Relaxed structures: Fd-3m LuRh2(110) on Im-3m W(110)

2 cells of LuRh2(110) on 11 of W(110), with [1-10] along [1-13]; the film is strained by +0.2% and +0.2% in the plane and +0.0% along its normal. The learned potential PET-MAD placed the film on the substrate, for up to three pairs of terminations. DFT then relaxed up to 6 Å on each side of the interface, with the rest of the substrate held and the rest of the film rigid, and the same atoms of each slab alone.

The interface (20 Lu, 40 Rh and 66 W atoms), relaxed in r2SCAN+rVV10:
126
Lattice="0.9119 5.1584 0 -14.5901 2.5792 0 0 0 38.4" pbc="T T F"
W -7.294 1.292 7.089
W -4.559 1.292 7.089
W -1.823 1.292 7.089
W -13.677 3.871 7.089
W -10.942 3.871 7.089
W -8.206 3.871 7.089
W -5.47 3.871 7.089
W -2.735 3.871 7.089
W 0.001 3.872 7.089
W -11.854 6.451 7.089
W -9.118 6.451 7.089
W 0.001 0.001 9.24
W -11.853 2.58 9.24
W -9.118 2.58 9.24
W -6.382 2.58 9.24
W -3.646 2.58 9.24
W -0.911 2.58 9.24
W -12.765 5.16 9.24
W -10.029 5.16 9.24
W -7.294 5.16 9.24
W -4.558 5.16 9.24
W -1.822 5.16 9.24
W -7.295 1.29 11.468
W -4.559 1.29 11.468
W -1.824 1.29 11.468
W -13.678 3.869 11.468
W -10.943 3.869 11.468
W -8.207 3.869 11.468
W -5.471 3.869 11.468
W -2.736 3.869 11.468
W 0 3.869 11.468
W -11.854 6.448 11.468
W -9.119 6.448 11.468
W 0.001 0.002 13.709
W -11.863 2.588 13.698
W -9.119 2.585 13.701
W -6.373 2.577 13.697
W -3.644 2.572 13.708
W -0.914 2.576 13.714
W -12.766 5.164 13.707
W -10.037 5.165 13.697
W -7.292 5.162 13.689
W -4.555 5.153 13.711
W -1.823 5.15 13.704
W -1.821 1.277 15.945
W -8.212 3.872 15.892
W -5.456 3.861 15.943
W 0.015 3.866 15.938
W -6.368 6.438 15.932
W -9.131 6.489 15.899
W -4.564 1.254 15.951
W -13.662 3.872 15.957
W -10.959 3.906 15.958
W -2.751 3.86 15.968
W -11.856 6.471 15.953
W -7.341 5.148 18.035
W -3.711 2.468 18.146
W -9.112 2.626 18.113
W -6.377 2.596 18.12
W -0.916 2.577 18.088
W -10.005 5.254 18.08
W -1.803 5.109 18.179
W -13.639 7.71 18.163
W -11.84 2.622 18.259
W -12.781 5.182 18.265
W -4.542 5.122 18.379
Rh -6.615 6.395 19.994
Rh -2.753 3.552 20.118
Rh -10.369 4.056 20.121
Rh -0.901 1.103 20.213
Rh -11.946 6.439 20.442
Rh -5.281 2.442 20.584
Rh -12.838 3.906 20.68
Lu -0.113 3.518 20.899
Lu -7.659 3.877 20.899
Lu -9.215 6.708 20.96
Lu -3.202 0.856 21.24
Rh -4.831 4.974 21.162
Rh -7.301 1.425 22.5
Rh -14.44 2.774 22.466
Rh -10.904 4.809 22.482
Rh -3.512 3.32 22.586
Rh -1.62 1.823 23.625
Lu -11.958 2.278 23.62
Rh -9.117 3.05 23.57
Rh -1.288 4.413 23.615
Rh -8.564 5.589 23.591
Lu -6.105 3.85 23.69
Lu -13.363 5.191 23.702
Lu -4.782 0.958 23.825
Rh -0.206 0.157 25.053
Rh -7.553 1.477 25.067
Rh -3.213 3.377 25.089
Rh -10.55 4.676 25.057
Lu -2.874 0.652 26.281
Lu -10.169 1.942 26.281
Rh -5.382 2.425 26.281
Lu -0.595 2.909 26.281
Rh -12.677 3.715 26.281
Lu -7.89 4.199 26.281
Rh -4.926 5.005 26.281
Rh -12.221 6.294 26.281
Rh -0.111 0.162 27.64
Rh -7.406 1.451 27.64
Rh -3.357 3.396 27.639
Rh -10.652 4.686 27.639
Lu -4.738 0.98 28.805
Lu -12.033 2.269 28.805
Lu -6.029 3.866 28.807
Lu -13.324 5.155 28.807
Rh -1.732 1.78 28.852
Rh -9.027 3.069 28.852
Rh -1.279 4.36 28.853
Rh -8.574 5.65 28.853
Rh -0.225 0.18 30.289
Rh -7.52 1.47 30.289
Rh -3.243 3.373 30.285
Rh -10.538 4.662 30.285
Lu -3.005 0.671 31.312
Lu -10.3 1.96 31.312
Rh -5.384 2.425 31.27
Lu -0.469 2.888 31.311
Rh -12.679 3.715 31.27
Lu -7.764 4.177 31.311
Rh -4.921 5.003 31.271
Rh -12.216 6.292 31.271

The strained slab of Fd-3m LuRh2(110) alone (20 Lu and 40 Rh atoms), relaxed in r2SCAN+rVV10:
60
Lattice="0.9119 5.1584 0 -14.5901 2.5792 0 0 0 25.6" pbc="T T F"
Rh -0.358 0.234 7.131
Rh -7.653 1.523 7.131
Rh -3.058 3.37 7.131
Rh -10.353 4.659 7.131
Lu -2.923 0.686 8.113
Lu -10.218 1.976 8.113
Lu -0.495 2.917 8.114
Lu -7.79 4.206 8.114
Rh -5.355 2.447 8.306
Rh -12.65 3.736 8.306
Rh -4.901 5.026 8.305
Rh -12.196 6.316 8.305
Rh -0.099 0.19 9.649
Rh -7.394 1.479 9.649
Rh -3.318 3.419 9.65
Rh -10.613 4.709 9.65
Lu -4.682 1 10.793
Lu -11.977 2.29 10.793
Lu -6.03 3.899 10.792
Lu -13.325 5.188 10.792
Rh -1.707 1.806 10.872
Rh -9.002 3.095 10.872
Rh -1.252 4.385 10.873
Rh -8.547 5.674 10.873
Rh -0.127 0.196 12.222
Rh -7.422 1.486 12.222
Rh -3.288 3.414 12.222
Rh -10.583 4.704 12.222
Lu -2.847 0.678 13.455
Lu -10.142 1.967 13.455
Rh -5.355 2.451 13.455
Lu -0.568 2.934 13.455
Rh -12.65 3.74 13.455
Lu -7.863 4.224 13.455
Rh -4.899 5.03 13.455
Rh -12.194 6.32 13.455
Rh -0.084 0.187 14.814
Rh -7.379 1.476 14.814
Rh -3.33 3.421 14.813
Rh -10.625 4.711 14.813
Lu -4.71 1.005 15.979
Rh -1.705 1.805 16.026
Lu -12.005 2.295 15.979
Rh -9 3.095 16.026
Lu -6.002 3.891 15.981
Rh -1.252 4.385 16.027
Lu -13.297 5.181 15.981
Rh -8.547 5.675 16.027
Rh -0.198 0.206 17.463
Rh -7.493 1.495 17.463
Rh -3.215 3.398 17.459
Rh -10.51 4.687 17.459
Rh -5.356 2.451 18.444
Rh -12.652 3.74 18.444
Rh -4.894 5.028 18.445
Rh -12.189 6.318 18.445
Lu -2.978 0.696 18.486
Lu -10.273 1.986 18.486
Lu -0.441 2.913 18.485
Lu -7.736 4.202 18.485

The interface (20 Lu, 40 Rh and 66 W atoms), relaxed in r2SCAN+rVV10:
126
Lattice="0.9119 5.1584 0 -14.5901 2.5792 0 0 0 38.4" pbc="T T F"
W -7.294 1.292 6.603
W -4.559 1.292 6.603
W -1.823 1.292 6.603
W -13.677 3.871 6.603
W -10.942 3.871 6.603
W -8.206 3.871 6.603
W -5.47 3.871 6.603
W -2.735 3.871 6.603
W 0.001 3.872 6.603
W -11.854 6.451 6.603
W -9.118 6.451 6.603
W 0.001 0.001 8.754
W -11.853 2.58 8.754
W -9.118 2.58 8.754
W -6.382 2.58 8.754
W -3.646 2.58 8.754
W -0.911 2.58 8.754
W -12.765 5.16 8.754
W -10.029 5.16 8.754
W -7.294 5.16 8.754
W -4.558 5.16 8.754
W -1.822 5.16 8.754
W -7.295 1.29 10.982
W -4.559 1.29 10.982
W -1.824 1.29 10.982
W -13.678 3.869 10.982
W -10.943 3.869 10.982
W -8.207 3.869 10.982
W -5.471 3.869 10.982
W -2.736 3.869 10.982
W 0 3.869 10.982
W -11.854 6.448 10.982
W -9.119 6.448 10.982
W -11.852 2.569 13.209
W -9.11 2.575 13.227
W -6.385 2.582 13.225
W -3.655 2.581 13.216
W -0.916 2.576 13.219
W -12.763 5.149 13.207
W -10.021 5.149 13.213
W -7.288 5.159 13.226
W -4.561 5.16 13.223
W -1.83 5.155 13.206
W 0.909 5.153 13.208
W -1.823 1.285 15.434
W -13.674 3.837 15.445
W -0.005 3.844 15.429
W -11.858 6.429 15.432
W -9.11 6.447 15.443
W -4.564 1.299 15.46
W -10.939 3.868 15.452
W -8.188 3.871 15.473
W -5.476 3.875 15.483
W -2.75 3.875 15.457
W -6.368 6.432 15.48
W -9.116 2.539 17.623
W -0.93 2.529 17.631
W -10.005 5.143 17.648
W -1.794 5.149 17.614
W -12.775 5.15 17.642
W -11.878 2.503 17.663
W -6.366 2.603 17.743
W -3.64 2.556 17.672
W 0.888 5.129 17.657
W -7.281 5.215 17.745
W -4.54 5.197 17.717
Rh -10.81 3.763 19.557
Rh -13.629 3.797 19.674
Rh -2.792 4.104 19.693
Rh -5.493 1.463 19.939
Rh -5.507 4.114 19.866
Rh -11.994 6.32 19.863
Lu -0.089 3.638 20.149
Lu -2.348 1.313 20.319
Lu -8.043 3.429 20.334
Lu -9.327 6.336 20.36
Rh -6.666 5.964 21.511
Rh -3.981 2.897 21.702
Rh -0.041 0.122 21.802
Rh -11.204 4.587 21.822
Rh -1.555 4.057 22.636
Lu -3.963 5.591 22.646
Rh -9.352 2.6 22.779
Rh -8.825 5.139 22.902
Lu -11.322 7.151 22.899
Rh -1.984 1.476 23.036
Lu -6.363 3.354 22.99
Lu -13.687 4.95 22.983
Rh -3.581 3.083 24.224
Rh -6.833 6.19 24.21
Rh -10.838 4.223 24.276
Rh 0.381 4.931 24.334
Rh -5.675 2.034 25.519
Lu -0.888 2.518 25.519
Rh -12.97 3.324 25.519
Lu -8.183 3.808 25.519
Rh -5.219 4.614 25.519
Lu -2.255 5.42 25.519
Rh -12.514 5.903 25.519
Lu -9.55 6.709 25.519
Rh -3.608 2.997 26.781
Rh -10.903 4.286 26.781
Rh 0.499 4.931 26.884
Rh -6.796 6.221 26.884
Rh -2.041 1.383 28.122
Rh -9.336 2.672 28.122
Lu -6.364 3.482 28.111
Rh -1.583 3.978 28.12
Lu -13.659 4.772 28.111
Rh -8.878 5.267 28.12
Lu -4.105 5.745 28.11
Lu -11.4 7.034 28.11
Rh -3.66 3.007 29.325
Rh -10.955 4.296 29.325
Rh 0.396 4.946 29.56
Rh -6.899 6.236 29.56
Rh -5.669 2.03 30.58
Rh -12.964 3.32 30.58
Rh -5.215 4.605 30.584
Rh -12.51 5.895 30.584
Lu -0.865 2.511 30.671
Lu -8.16 3.8 30.671
Lu -2.44 5.446 30.782
Lu -9.735 6.736 30.782
Rh -3.31 2.943 31.82
Rh -10.605 4.232 31.82

The strained slab of Fd-3m LuRh2(110) alone (20 Lu and 40 Rh atoms), relaxed in r2SCAN+rVV10:
60
Lattice="0.9119 5.1584 0 -14.5901 2.5792 0 0 0 25.92" pbc="T T F"
Rh -3.307 2.893 6.661
Rh -10.602 4.183 6.66
Lu -2.44 5.397 7.698
Lu -9.735 6.686 7.697
Lu -0.881 2.463 7.831
Lu -8.177 3.752 7.831
Rh -5.661 1.982 7.921
Rh -12.956 3.271 7.92
Rh -5.207 4.551 7.922
Rh -12.501 5.84 7.922
Rh 0.412 4.892 8.98
Rh -6.884 6.183 8.98
Rh -3.641 2.949 9.175
Rh -10.935 4.237 9.174
Rh -2.036 1.334 10.374
Rh -9.332 2.622 10.376
Lu -6.359 3.43 10.36
Rh -1.582 3.924 10.374
Lu -13.654 4.719 10.36
Rh -8.877 5.212 10.374
Lu -4.108 5.692 10.37
Lu -11.402 6.981 10.37
Rh -3.647 2.951 11.686
Rh -10.943 4.242 11.686
Rh 0.49 4.879 11.654
Rh -6.805 6.169 11.653
Rh -5.675 1.98 12.97
Lu -0.888 2.463 12.97
Rh -12.97 3.269 12.97
Lu -8.183 3.753 12.97
Rh -5.219 4.559 12.97
Lu -2.255 5.365 12.97
Rh -12.514 5.849 12.97
Lu -9.55 6.655 12.97
Rh -3.608 2.942 14.232
Rh -10.903 4.232 14.232
Rh 0.5 4.877 14.335
Rh -6.796 6.166 14.335
Rh -2.041 1.328 15.573
Rh -9.336 2.618 15.573
Lu -6.364 3.427 15.562
Rh -1.583 3.923 15.571
Lu -13.659 4.717 15.562
Rh -8.878 5.213 15.571
Lu -4.105 5.69 15.561
Lu -11.4 6.979 15.561
Rh -3.66 2.952 16.776
Rh -10.955 4.242 16.776
Rh 0.396 4.892 17.011
Rh -6.899 6.181 17.011
Rh -5.669 1.976 18.031
Rh -12.964 3.265 18.031
Rh -5.215 4.55 18.035
Rh -12.51 5.84 18.035
Lu -0.865 2.456 18.122
Lu -8.16 3.746 18.122
Lu -2.44 5.392 18.233
Lu -9.735 6.681 18.233
Rh -3.31 2.888 19.271
Rh -10.605 4.178 19.271

The interface (20 Lu, 40 Rh and 66 W atoms), relaxed in r2SCAN+rVV10:
126
Lattice="0.9119 5.1584 0 -14.5901 2.5792 0 0 0 38.4" pbc="T T F"
W -7.294 1.292 6.742
W -4.559 1.292 6.742
W -1.823 1.292 6.742
W -13.677 3.871 6.742
W -10.942 3.871 6.742
W -8.206 3.871 6.742
W -5.47 3.871 6.742
W -2.735 3.871 6.742
W 0.001 3.872 6.742
W -11.854 6.451 6.742
W -9.118 6.451 6.742
W 0.001 0.001 8.893
W -11.853 2.58 8.893
W -9.118 2.58 8.893
W -6.382 2.58 8.893
W -3.646 2.58 8.893
W -0.911 2.58 8.893
W -12.765 5.16 8.893
W -10.029 5.16 8.893
W -7.294 5.16 8.893
W -4.558 5.16 8.893
W -1.822 5.16 8.893
W -7.295 1.29 11.121
W -4.559 1.29 11.121
W -1.824 1.29 11.121
W -13.678 3.869 11.121
W -10.943 3.869 11.121
W -8.207 3.869 11.121
W -5.471 3.869 11.121
W -2.736 3.869 11.121
W 0 3.869 11.121
W -11.854 6.448 11.121
W -9.119 6.448 11.121
W -6.389 2.579 13.337
W -4.558 5.158 13.335
W -11.855 2.585 13.374
W -9.129 2.589 13.353
W -3.642 2.57 13.35
W -0.907 2.565 13.359
W -1.818 5.146 13.352
W 0.908 5.148 13.373
W -12.768 5.156 13.374
W -10.039 5.168 13.361
W -7.305 5.165 13.354
W -5.474 3.869 15.538
W -7.327 1.305 15.553
W -4.536 1.276 15.55
W -1.843 1.258 15.619
W -2.737 3.82 15.582
W -13.69 3.853 15.613
W -10.935 3.87 15.618
W -8.212 3.911 15.587
W -0.018 3.859 15.616
W -11.851 6.452 15.613
W -9.108 6.472 15.622
W -6.341 2.62 17.63
W -4.599 5.159 17.611
W -0.967 2.468 17.831
W -9.046 2.672 17.826
W -1.914 5.045 17.829
W -12.78 5.145 17.757
W -9.996 5.245 17.827
W -3.703 2.512 17.948
W -11.851 2.648 17.871
W 0.89 5.067 17.857
W -7.245 5.214 17.963
Rh -2.029 0.933 19.935
Rh -8.952 6.738 19.939
Rh -1.869 3.554 20.032
Rh -9.204 4.127 20.034
Lu -6.847 2.552 20.313
Lu -13.91 4.033 20.338
Lu -4.349 4.858 20.318
Lu -11.682 6.205 20.331
Rh -3.848 2.232 21.315
Rh -7.221 5.311 21.321
Rh -11.198 3.38 21.412
Rh 0.163 4.242 21.404
Rh -5.973 1.178 22.655
Rh -5.559 3.752 22.684
Rh -12.809 5.106 22.728
Lu -1.232 1.782 22.754
Rh -13.281 2.526 22.779
Lu -8.544 2.923 22.796
Lu -2.524 4.67 22.77
Lu -9.822 5.823 22.764
Rh -3.913 2.186 23.965
Rh -11.192 3.468 23.993
Rh 0.132 4.13 23.985
Rh -7.138 5.39 23.968
Rh -2.336 0.571 25.309
Rh -9.631 1.86 25.309
Lu -6.667 2.666 25.309
Rh -1.88 3.15 25.309
Lu -13.962 3.956 25.309
Rh -9.175 4.439 25.309
Lu -4.388 4.923 25.309
Lu -11.683 6.213 25.309
Rh -3.932 2.183 26.614
Rh -11.227 3.472 26.614
Rh 0.172 4.117 26.614
Rh -7.123 5.407 26.614
Rh -5.985 1.218 27.919
Rh -13.28 2.508 27.919
Rh -5.527 3.796 27.916
Rh -12.822 5.085 27.916
Lu -1.196 1.698 27.974
Lu -8.491 2.987 27.974
Lu -2.567 4.598 27.976
Lu -9.862 5.887 27.976
Rh -3.934 2.18 29.198
Rh -11.229 3.47 29.198
Rh 0.173 4.115 29.197
Rh -7.122 5.404 29.197
Rh -2.342 0.566 30.489
Rh -9.637 1.855 30.489
Rh -1.88 3.144 30.49
Rh -9.175 4.434 30.49
Lu -6.755 2.674 30.687
Lu -14.05 3.963 30.687
Lu -4.306 4.903 30.685
Lu -11.601 6.192 30.685
Rh -4.191 2.227 31.695
Rh -11.486 3.516 31.695
Rh 0.429 4.065 31.693
Rh -6.866 5.354 31.693

The strained slab of Fd-3m LuRh2(110) alone (20 Lu and 40 Rh atoms), relaxed in r2SCAN+rVV10:
60
Lattice="0.9119 5.1584 0 -14.5901 2.5792 0 0 0 25.6" pbc="T T F"
Lu -6.802 2.675 7.107
Lu -14.097 3.964 7.107
Lu -4.29 4.891 7.107
Lu -11.586 6.18 7.107
Rh -2.354 0.559 7.172
Rh -9.649 1.848 7.171
Rh -1.898 3.138 7.172
Rh -9.193 4.427 7.172
Rh -4.069 2.192 8.116
Rh -11.364 3.481 8.116
Rh 0.273 4.084 8.116
Rh -7.022 5.374 8.116
Rh -6.005 1.212 9.559
Lu -1.266 1.697 9.592
Rh -13.299 2.499 9.559
Lu -8.561 2.986 9.592
Rh -5.539 3.789 9.559
Lu -2.53 4.58 9.591
Rh -12.836 5.077 9.56
Lu -9.825 5.87 9.591
Rh -3.909 2.164 10.779
Rh -11.204 3.453 10.779
Rh 0.113 4.112 10.779
Rh -7.182 5.401 10.779
Rh -2.354 0.559 12.122
Rh -9.649 1.848 12.122
Lu -6.686 2.654 12.122
Rh -1.898 3.138 12.122
Lu -13.981 3.944 12.122
Rh -9.193 4.427 12.122
Lu -4.406 4.911 12.122
Lu -11.701 6.201 12.122
Rh -3.95 2.171 13.428
Rh -11.245 3.46 13.428
Rh 0.154 4.105 13.428
Rh -7.142 5.395 13.428
Rh -6.003 1.206 14.732
Rh -13.299 2.496 14.732
Rh -5.545 3.784 14.729
Rh -12.84 5.073 14.729
Lu -1.214 1.686 14.788
Lu -8.509 2.975 14.788
Lu -2.586 4.585 14.79
Lu -9.881 5.875 14.79
Rh -3.953 2.168 16.012
Rh -11.248 3.458 16.012
Rh 0.155 4.103 16.01
Rh -7.14 5.392 16.01
Rh -2.36 0.554 17.302
Rh -9.656 1.843 17.302
Rh -1.898 3.132 17.303
Rh -9.193 4.421 17.303
Lu -6.773 2.662 17.5
Lu -14.068 3.951 17.5
Lu -4.325 4.891 17.498
Lu -11.62 6.18 17.498
Rh -4.21 2.215 18.508
Rh -11.505 3.504 18.508
Rh 0.411 4.053 18.506
Rh -6.884 5.343 18.506
